Relaxed structures from a DFT study of Ni on Ge's site at the 30° Shockley partial in Ge (Fd-3m)

They can include metastable forms and reference structures, such as a clean host or a free molecule. Learned potentials proposed many of the starting structures, and made any amorphous part.

The defect in the dipole's cell (Ge575Ni), relaxed in r2SCAN:
576
Lattice="21.4749 -19.7064 0.976 20.3655 19.7064 -0.8394 0 0 16.0607" pbc="T T T"
Ge 12.513 9.427 -0.333
Ge 28.788 10.22 -0.272
Ge 17.227 6.148 -0.156
Ge 26.514 6.951 -0.173
Ge 26.482 9.401 -0.191
Ge 14.851 10.245 -0.211
Ge 14.875 12.718 -0.188
Ge 17.281 3.688 -0.085
Ge 24.205 6.135 -0.12
Ge 19.55 6.959 -0.125
Ge 19.528 9.418 -0.144
Ge 21.849 10.232 -0.139
Ge 21.854 12.69 -0.112
Ge 17.218 13.521 -0.123
Ge 24.17 13.508 -0.141
Ge 24.204 15.966 -0.076
Ge 21.976 2.861 -0.023
Ge 24.295 3.684 -0.033
Ge 17.275 15.983 -0.045
Ge 19.617 16.809 -0.023
Ge 19.75 -0.413 0.094
Ge 15.199 0.404 0.076
Ge 22.051 0.406 0.076
Ge 12.934 -0.432 0.153
Ge 12.97 -2.904 0.284
Ge 26.896 -2.854 0.277
Ge 29.328 -6.941 0.43
Ge 10.749 -6.308 0.453
Ge 31.659 -6.075 0.536
Ge 10.74 -3.901 0.455
Ge 31.66 -3.572 0.477
Ge 8.419 -7.047 0.588
Ge 6.142 -2.903 0.701
Ge 34.017 -2.776 0.877
Ge 6.202 -0.415 0.876
Ge 3.945 0.424 0.973
Ge 41.287 -0.424 1.109
Ge 39.002 0.422 1.169
Ge 4.23 2.884 1.198
Ge 34.2 -0.296 1.347
Ge 6.6 3.685 1.279
Ge 34.642 3.776 1.407
Ge 6.649 6.154 1.367
Ge 34.62 6.214 1.511
Ge 8.997 6.942 1.581
Ge 11.346 10.276 1.644
Ge 32.312 3.249 1.705
Ge 30.01 6.943 1.689
Ge 29.968 9.402 1.708
Ge 9.599 -0.658 1.792
Ge 11.434 2.809 1.753
Ge 13.755 3.671 1.836
Ge 13.713 6.138 1.75
Ge 27.699 6.139 1.821
Ge 16.041 6.963 1.833
Ge 16.028 9.429 1.81
Ge 25.32 10.218 1.824
Ge 25.316 12.669 1.845
Ge 18.463 2.862 1.946
Ge 20.719 6.136 1.892
Ge 23.035 6.95 1.884
Ge 23.007 9.405 1.864
Ge 18.359 10.239 1.859
Ge 18.373 12.702 1.888
Ge 20.701 13.518 1.904
Ge 25.565 0.411 2.038
Ge 25.501 2.868 1.984
Ge 20.778 3.68 1.956
Ge 27.845 3.694 1.971
Ge 20.75 15.977 1.977
Ge 23.074 16.804 1.956
Ge 16.286 -0.42 2.137
Ge 23.259 -0.411 2.073
Ge 30.093 -0.325 2.059
Ge 11.747 0.38 2.133
Ge 18.587 0.408 2.098
Ge 18.755 -16.811 2.18
Ge 21.081 -15.984 2.163
Ge 21.141 -13.525 2.238
Ge 21.072 -3.685 2.212
Ge 16.421 -2.877 2.225
Ge 23.387 -2.867 2.22
Ge 16.551 -12.673 2.281
Ge 23.468 -12.707 2.258
Ge 16.534 -10.228 2.318
Ge 23.485 -10.243 2.293
Ge 18.845 -9.412 2.284
Ge 25.815 -9.426 2.344
Ge 18.817 -6.959 2.275
Ge 25.805 -6.959 2.326
Ge 14.174 -6.17 2.34
Ge 21.13 -6.142 2.268
Ge 14.129 -3.714 2.289
Ge 28.099 -3.655 2.33
Ge 11.901 -9.467 2.442
Ge 28.135 -6.128 2.41
Ge 9.582 -3.017 2.43
Ge 30.419 -2.769 2.416
Ge 32.183 0.842 2.395
Ge 30.493 -10.276 2.513
Ge 11.884 -7.027 2.471
Ge 32.838 -6.941 2.575
Ge 7.259 -6.231 2.609
Ge 7.279 -3.79 2.653
Ge 35.181 -6.139 2.779
Ge 7.577 0.371 2.8
Ge 35.221 -3.66 2.862
Ge 37.598 -2.886 2.944
Ge 2.828 -0.429 2.974
Ge 0.543 0.417 3.034
Ge 37.867 -0.427 3.164
Ge 35.609 0.425 3.267
Ge 7.8 2.82 3.269
Ge 35.668 2.905 3.426
Ge 33.414 6.963 3.527
Ni 31.091 3.664 3.568
Ge 31.171 5.948 3.615
Ge 10.177 6.081 3.625
Ge 10.172 3.583 3.686
Ge 12.511 6.941 3.729
Ge 12.514 9.428 3.682
Ge 28.798 10.212 3.725
Ge 26.523 6.95 3.833
Ge 26.485 9.402 3.817
Ge 14.849 10.252 3.802
Ge 14.866 12.729 3.825
Ge 14.951 2.854 3.888
Ge 17.274 3.68 3.93
Ge 17.22 6.142 3.859
Ge 24.211 6.135 3.888
Ge 19.544 6.956 3.888
Ge 19.526 9.416 3.869
Ge 21.848 10.232 3.872
Ge 21.86 12.692 3.898
Ge 17.21 13.525 3.898
Ge 24.179 13.509 3.869
Ge 24.225 15.969 3.932
Ge 28.877 0.423 4.049
Ge 21.96 2.859 3.971
Ge 24.269 3.678 3.953
Ge 17.26 15.987 3.978
Ge 19.599 16.81 3.998
Ge 19.792 -0.416 4.096
Ge 26.62 -0.423 4.104
Ge 15.073 0.4 4.124
Ge 22.093 0.404 4.077
Ge 29.002 2.903 4.067
Ge 22.214 -16.817 4.163
Ge 17.616 -15.972 4.213
Ge 24.556 -15.988 4.19
Ge 17.591 -3.701 4.232
Ge 19.895 -2.873 4.208
Ge 12.766 -0.459 4.231
Ge 17.672 -13.516 4.278
Ge 24.62 -13.526 4.27
Ge 19.989 -12.7 4.255
Ge 26.96 -12.715 4.339
Ge 19.994 -10.241 4.29
Ge 15.358 -9.445 4.337
Ge 22.315 -9.426 4.296
Ge 15.339 -6.988 4.334
Ge 22.293 -6.967 4.285
Ge 17.646 -6.158 4.284
Ge 24.615 -6.155 4.317
Ge 24.559 -3.697 4.253
Ge 12.971 -2.908 4.305
Ge 26.876 -2.868 4.3
Ge 13.054 -10.298 4.411
Ge 26.986 -10.244 4.366
Ge 29.333 -6.943 4.444
Ge 29.325 -9.429 4.491
Ge 10.702 -6.184 4.477
Ge 31.669 -6.087 4.543
Ge 10.684 -3.719 4.487
Ge 31.681 -3.59 4.482
Ge 8.413 -7.041 4.596
Ge 6.185 -2.934 4.705
Ge 6.399 -0.465 4.821
Ge 34.058 -2.825 4.874
Ge 4.097 0.404 4.937
Ge 32.263 0.706 4.962
Ge 41.216 -0.423 5.164
Ge 38.927 0.421 5.232
Ge 4.254 2.874 5.2
Ge 34.411 -0.379 5.253
Ge 6.616 3.677 5.274
Ge 34.459 3.794 5.407
Ge 6.658 6.148 5.371
Ge 32.091 3.077 5.54
Ge 34.587 6.219 5.521
Ge 9.004 6.94 5.59
Ge 30.006 6.886 5.641
Ge 29.963 9.36 5.69
Ge 11.345 10.276 5.66
Ge 11.405 2.791 5.783
Ge 13.702 6.126 5.77
Ge 27.678 6.134 5.838
Ge 16.034 6.955 5.847
Ge 16.026 9.423 5.82
Ge 25.318 10.215 5.833
Ge 30.248 -0.373 5.948
Ge 13.739 3.653 5.856
Ge 27.661 3.683 5.935
Ge 20.719 6.137 5.903
Ge 23.033 6.95 5.89
Ge 23.005 9.404 5.875
Ge 18.358 10.234 5.871
Ge 18.377 12.696 5.897
Ge 25.309 12.665 5.863
Ge 20.705 13.516 5.913
Ge 18.466 2.863 5.957
Ge 25.381 2.851 5.99
Ge 20.78 3.68 5.966
Ge 20.758 15.976 5.982
Ge 23.084 16.805 5.96
Ge 16.323 -0.424 6.102
Ge 23.212 -0.427 6.125
Ge 18.613 0.407 6.08
Ge 25.499 0.4 6.107
Ge 18.739 -16.812 6.2
Ge 21.069 -15.982 6.184
Ge 21.061 -3.696 6.231
Ge 16.424 -2.882 6.231
Ge 23.371 -2.879 6.239
Ge 21.132 -13.524 6.257
Ge 16.53 -12.683 6.3
Ge 23.46 -12.703 6.277
Ge 16.523 -10.236 6.337
Ge 23.481 -10.241 6.309
Ge 18.835 -9.42 6.302
Ge 18.808 -6.967 6.296
Ge 25.805 -6.96 6.341
Ge 14.175 -6.181 6.346
Ge 21.121 -6.151 6.286
Ge 14.133 -3.723 6.308
Ge 28.102 -3.662 6.344
Ge 11.574 0.354 6.255
Ge 11.894 -9.492 6.425
Ge 25.812 -9.426 6.362
Ge 11.884 -7.048 6.432
Ge 28.137 -6.134 6.422
Ge 30.438 -2.804 6.416
Ge 30.494 -10.278 6.527
Ge 32.835 -6.942 6.595
Ge 7.251 -6.237 6.625
Ge 9.549 -3.006 6.576
Ge 7.256 -3.798 6.699
Ge 35.178 -6.145 6.804
Ge 35.216 -3.671 6.897
Ge 2.894 -0.426 6.929
Ge 7.392 0.409 6.923
Ge 37.579 -2.878 6.972
Ge 0.607 0.417 7
Ge 37.729 -0.407 7.228
Ge 9.529 -0.653 7.253
Ge 35.422 0.457 7.349
Ge 7.766 2.843 7.302
Ge 35.574 2.925 7.414
Ge 10.169 6.085 7.644
Ge 33.421 7.001 7.559
Ge 10.156 3.59 7.708
Ge 31.125 3.703 7.715
Ge 31.123 6.157 7.688
Ge 12.507 6.941 7.745
Ge 12.514 9.426 7.696
Ge 28.789 10.202 7.712
Ge 26.503 6.953 7.843
Ge 26.477 9.401 7.83
Ge 14.853 10.242 7.816
Ge 14.877 12.714 7.837
Ge 14.967 2.853 7.9
Ge 28.843 2.896 7.933
Ge 17.281 3.689 7.944
Ge 17.225 6.149 7.873
Ge 24.194 6.135 7.902
Ge 19.549 6.959 7.903
Ge 19.527 9.418 7.884
Ge 21.848 10.232 7.887
Ge 21.852 12.691 7.915
Ge 17.219 13.52 7.905
Ge 24.169 13.508 7.884
Ge 29.061 0.447 7.974
Ge 21.931 2.857 7.999
Ge 24.229 3.682 7.983
Ge 17.277 15.982 7.982
Ge 24.204 15.965 7.951
Ge 19.618 16.809 8.006
Ge 19.741 -0.419 8.126
Ge 26.757 -0.413 8.082
Ge 15.198 0.403 8.106
Ge 22.037 0.402 8.109
Ge 22.229 -16.817 8.166
Ge 17.561 -15.979 8.206
Ge 24.569 -15.991 8.191
Ge 19.885 -2.874 8.226
Ge 12.934 -0.434 8.182
Ge 17.654 -13.524 8.295
Ge 24.626 -13.529 8.277
Ge 19.976 -12.706 8.272
Ge 26.967 -12.725 8.349
Ge 19.99 -10.247 8.305
Ge 22.311 -9.428 8.313
Ge 22.295 -6.968 8.3
Ge 17.637 -6.152 8.302
Ge 24.618 -6.152 8.332
Ge 17.583 -3.696 8.25
Ge 24.564 -3.692 8.266
Ge 12.969 -2.908 8.312
Ge 26.885 -2.865 8.31
Ge 13.048 -10.258 8.435
Ge 26.987 -10.252 8.38
Ge 15.356 -9.433 8.356
Ge 15.331 -6.983 8.354
Ge 29.324 -9.434 8.505
Ge 29.327 -6.949 8.462
Ge 10.749 -6.315 8.478
Ge 10.74 -3.906 8.481
Ge 31.666 -3.595 8.508
Ge 8.42 -7.061 8.591
Ge 31.662 -6.091 8.564
Ge 6.141 -2.903 8.726
Ge 34.037 -2.832 8.91
Ge 6.202 -0.416 8.904
Ge 3.945 0.424 9.001
Ge 41.287 -0.424 9.134
Ge 39.001 0.419 9.191
Ge 4.233 2.883 9.224
Ge 6.603 3.684 9.308
Ge 34.255 -0.384 9.375
Ge 6.65 6.152 9.397
Ge 34.55 3.771 9.499
Ge 34.579 6.209 9.549
Ge 8.998 6.94 9.611
Ge 32.254 2.987 9.747
Ge 29.954 7.014 9.691
Ge 29.942 9.447 9.717
Ge 11.347 10.271 9.675
Ge 9.599 -0.66 9.82
Ge 11.437 2.808 9.785
Ge 13.714 6.139 9.782
Ge 27.666 6.154 9.847
Ge 16.028 9.43 9.841
Ge 25.319 10.221 9.849
Ge 13.758 3.672 9.868
Ge 27.696 3.701 9.942
Ge 20.716 6.138 9.922
Ge 16.042 6.964 9.864
Ge 23.03 6.953 9.91
Ge 23.006 9.407 9.892
Ge 18.36 10.239 9.889
Ge 18.374 12.701 9.918
Ge 25.316 12.67 9.871
Ge 20.702 13.516 9.934
Ge 18.456 2.864 9.981
Ge 25.408 2.865 9.988
Ge 20.767 3.682 9.993
Ge 20.751 15.975 10.006
Ge 23.075 16.802 9.985
Ge 23.249 -0.419 10.105
Ge 30.081 -0.396 10.065
Ge 18.584 0.409 10.131
Ge 25.547 0.409 10.069
Ge 18.733 -16.814 10.187
Ge 21.067 -15.986 10.178
Ge 21.066 -3.691 10.243
Ge 16.285 -0.42 10.168
Ge 11.747 0.379 10.162
Ge 21.136 -13.528 10.266
Ge 16.521 -12.688 10.321
Ge 23.464 -12.711 10.287
Ge 23.479 -10.249 10.323
Ge 18.835 -9.42 10.316
Ge 18.811 -6.966 10.306
Ge 21.124 -6.148 10.298
Ge 14.128 -3.713 10.319
Ge 16.42 -2.877 10.256
Ge 23.378 -2.873 10.251
Ge 16.523 -10.238 10.352
Ge 25.809 -9.435 10.374
Ge 25.797 -6.971 10.356
Ge 14.172 -6.167 10.371
Ge 28.125 -6.148 10.441
Ge 28.082 -3.682 10.36
Ge 30.401 -2.821 10.44
Ge 32.235 0.634 10.391
Ge 30.493 -10.279 10.544
Ge 11.895 -9.464 10.473
Ge 11.882 -7.026 10.502
Ge 9.583 -3.018 10.457
Ge 32.841 -6.948 10.608
Ge 7.262 -6.238 10.623
Ge 7.28 -3.795 10.673
Ge 35.19 -6.161 10.813
Ge 7.577 0.368 10.829
Ge 35.238 -3.694 10.898
Ge 37.606 -2.894 10.975
Ge 2.828 -0.43 11.003
Ge 0.543 0.414 11.061
Ge 37.89 -0.436 11.195
Ge 35.634 0.401 11.294
Ge 7.8 2.819 11.299
Ge 35.702 2.886 11.443
Ge 33.431 7.013 11.579
Ge 10.172 3.582 11.717
Ge 31.098 3.886 11.71
Ge 10.177 6.08 11.656
Ge 31.095 6.292 11.703
Ge 12.514 9.428 11.715
Ge 12.511 6.941 11.761
Ge 26.48 9.417 11.849
Ge 14.85 10.248 11.838
Ge 28.787 10.242 11.754
Ge 14.954 2.855 11.923
Ge 28.872 2.893 11.934
Ge 17.221 6.144 11.892
Ge 24.201 6.139 11.918
Ge 19.546 6.957 11.922
Ge 26.507 6.967 11.862
Ge 19.528 9.417 11.901
Ge 21.851 10.232 11.905
Ge 14.869 12.723 11.866
Ge 21.862 12.691 11.929
Ge 17.212 13.521 11.93
Ge 24.182 13.508 11.9
Ge 28.907 0.422 12.05
Ge 21.953 2.862 12.011
Ge 17.277 3.683 11.969
Ge 24.255 3.685 11.994
Ge 17.264 15.982 12.011
Ge 24.226 15.967 11.962
Ge 19.604 16.806 12.03
Ge 19.795 -0.413 12.127
Ge 26.641 -0.412 12.127
Ge 22.093 0.408 12.11
Ge 22.213 -16.819 12.178
Ge 17.636 -15.977 12.232
Ge 24.556 -15.99 12.211
Ge 19.897 -2.869 12.239
Ge 15.074 0.402 12.156
Ge 17.672 -13.52 12.306
Ge 24.621 -13.528 12.298
Ge 19.988 -12.701 12.284
Ge 19.994 -10.242 12.319
Ge 22.314 -9.426 12.327
Ge 22.293 -6.968 12.315
Ge 24.614 -6.154 12.347
Ge 17.651 -6.149 12.315
Ge 17.595 -3.695 12.263
Ge 24.56 -3.695 12.282
Ge 12.971 -2.903 12.336
Ge 26.874 -2.861 12.326
Ge 12.766 -0.456 12.262
Ge 26.961 -12.717 12.368
Ge 13.068 -10.264 12.449
Ge 26.986 -10.246 12.396
Ge 15.367 -9.422 12.37
Ge 15.346 -6.972 12.365
Ge 29.325 -9.431 12.521
Ge 29.333 -6.947 12.475
Ge 10.701 -6.176 12.507
Ge 10.683 -3.714 12.517
Ge 31.683 -3.597 12.513
Ge 8.406 -7.022 12.624
Ge 31.671 -6.091 12.574
Ge 6.189 -2.942 12.733
Ge 34.074 -2.849 12.902
Ge 6.4 -0.47 12.851
Ge 4.097 0.4 12.967
Ge 32.312 0.638 12.955
Ge 41.225 -0.428 13.196
Ge 4.249 2.872 13.228
Ge 34.451 -0.418 13.281
Ge 38.94 0.416 13.267
Ge 6.612 3.676 13.303
Ge 6.657 6.148 13.401
Ge 34.598 3.785 13.465
Ge 32.309 2.995 13.597
Ge 34.599 6.22 13.558
Ge 9.003 6.94 13.621
Ge 29.955 7.031 13.742
Ge 11.344 10.278 13.693
Ge 11.403 2.791 13.816
Ge 13.702 6.126 13.802
Ge 29.945 9.46 13.754
Ge 13.737 3.654 13.888
Ge 27.724 3.708 13.947
Ge 20.723 6.138 13.938
Ge 27.669 6.16 13.865
Ge 16.034 6.955 13.881
Ge 23.038 6.951 13.928
Ge 16.027 9.423 13.856
Ge 23.007 9.405 13.911
Ge 18.36 10.233 13.904
Ge 25.319 10.217 13.873
Ge 18.379 12.695 13.931
Ge 25.31 12.667 13.898
Ge 20.707 13.514 13.946
Ge 30.269 -0.357 13.976
Ge 18.476 2.866 13.997
Ge 25.43 2.871 14.01
Ge 20.793 3.683 14.012
Ge 20.76 15.974 14.015
Ge 23.087 16.804 13.992
Ge 16.326 -0.419 14.133
Ge 18.617 0.411 14.112
Ge 25.52 0.415 14.132
Ge 18.772 -16.818 14.215
Ge 21.09 -15.984 14.204
Ge 23.23 -0.416 14.151
Ge 21.14 -13.524 14.283
Ge 16.538 -12.679 14.328
Ge 23.465 -12.701 14.305
Ge 23.484 -10.239 14.338
Ge 18.841 -9.415 14.332
Ge 18.814 -6.961 14.326
Ge 21.126 -6.144 14.317
Ge 14.136 -3.713 14.339
Ge 21.068 -3.688 14.26
Ge 16.427 -2.875 14.262
Ge 23.379 -2.87 14.269
Ge 11.573 0.355 14.287
Ge 16.531 -10.231 14.366
Ge 25.814 -9.424 14.391
Ge 25.807 -6.957 14.37
Ge 14.18 -6.166 14.377
Ge 28.139 -6.129 14.45
Ge 28.104 -3.657 14.368
Ge 30.436 -2.794 14.437
Ge 11.901 -9.464 14.462
Ge 11.889 -7.028 14.465
Ge 30.494 -10.278 14.558
Ge 32.834 -6.938 14.63
Ge 9.548 -3.004 14.609
Ge 7.253 -6.239 14.666
Ge 7.256 -3.799 14.735
Ge 35.176 -6.142 14.845
Ge 35.213 -3.665 14.94
Ge 37.581 -2.881 15.003
Ge 2.895 -0.427 14.962
Ge 0.608 0.415 15.034
Ge 7.39 0.407 14.954
Ge 9.528 -0.652 15.286
Ge 37.742 -0.414 15.265
Ge 7.761 2.843 15.332
Ge 35.441 0.455 15.382
Ge 35.704 2.915 15.432
Ge 33.44 7.009 15.592
Ge 10.151 3.59 15.738
Ge 31.192 3.721 15.674
Ge 10.167 6.086 15.675
Ge 31.138 6.174 15.688
Ge 12.505 6.942 15.776
Ge 14.966 2.854 15.932
Ge 28.91 2.91 15.95
Ge 29.082 0.462 16.004
Ge 26.776 -0.402 16.106
Ge 22.231 -16.818 16.2
Ge 17.647 -15.977 16.239
Ge 24.57 -15.992 16.223
Ge 17.677 -13.519 16.318
Ge 24.627 -13.529 16.307
Ge 19.992 -12.699 16.299
Ge 20 -10.24 16.334
Ge 22.319 -9.421 16.343
Ge 22.302 -6.961 16.33
Ge 17.642 -6.146 16.331
Ge 17.588 -3.69 16.28
Ge 24.574 -3.683 16.295
Ge 19.892 -2.868 16.255
Ge 26.968 -12.723 16.379
Ge 26.989 -10.249 16.41
Ge 15.365 -9.425 16.384
Ge 15.337 -6.975 16.382
Ge 24.625 -6.144 16.361
Ge 13.057 -10.25 16.463
Ge 29.325 -9.428 16.536
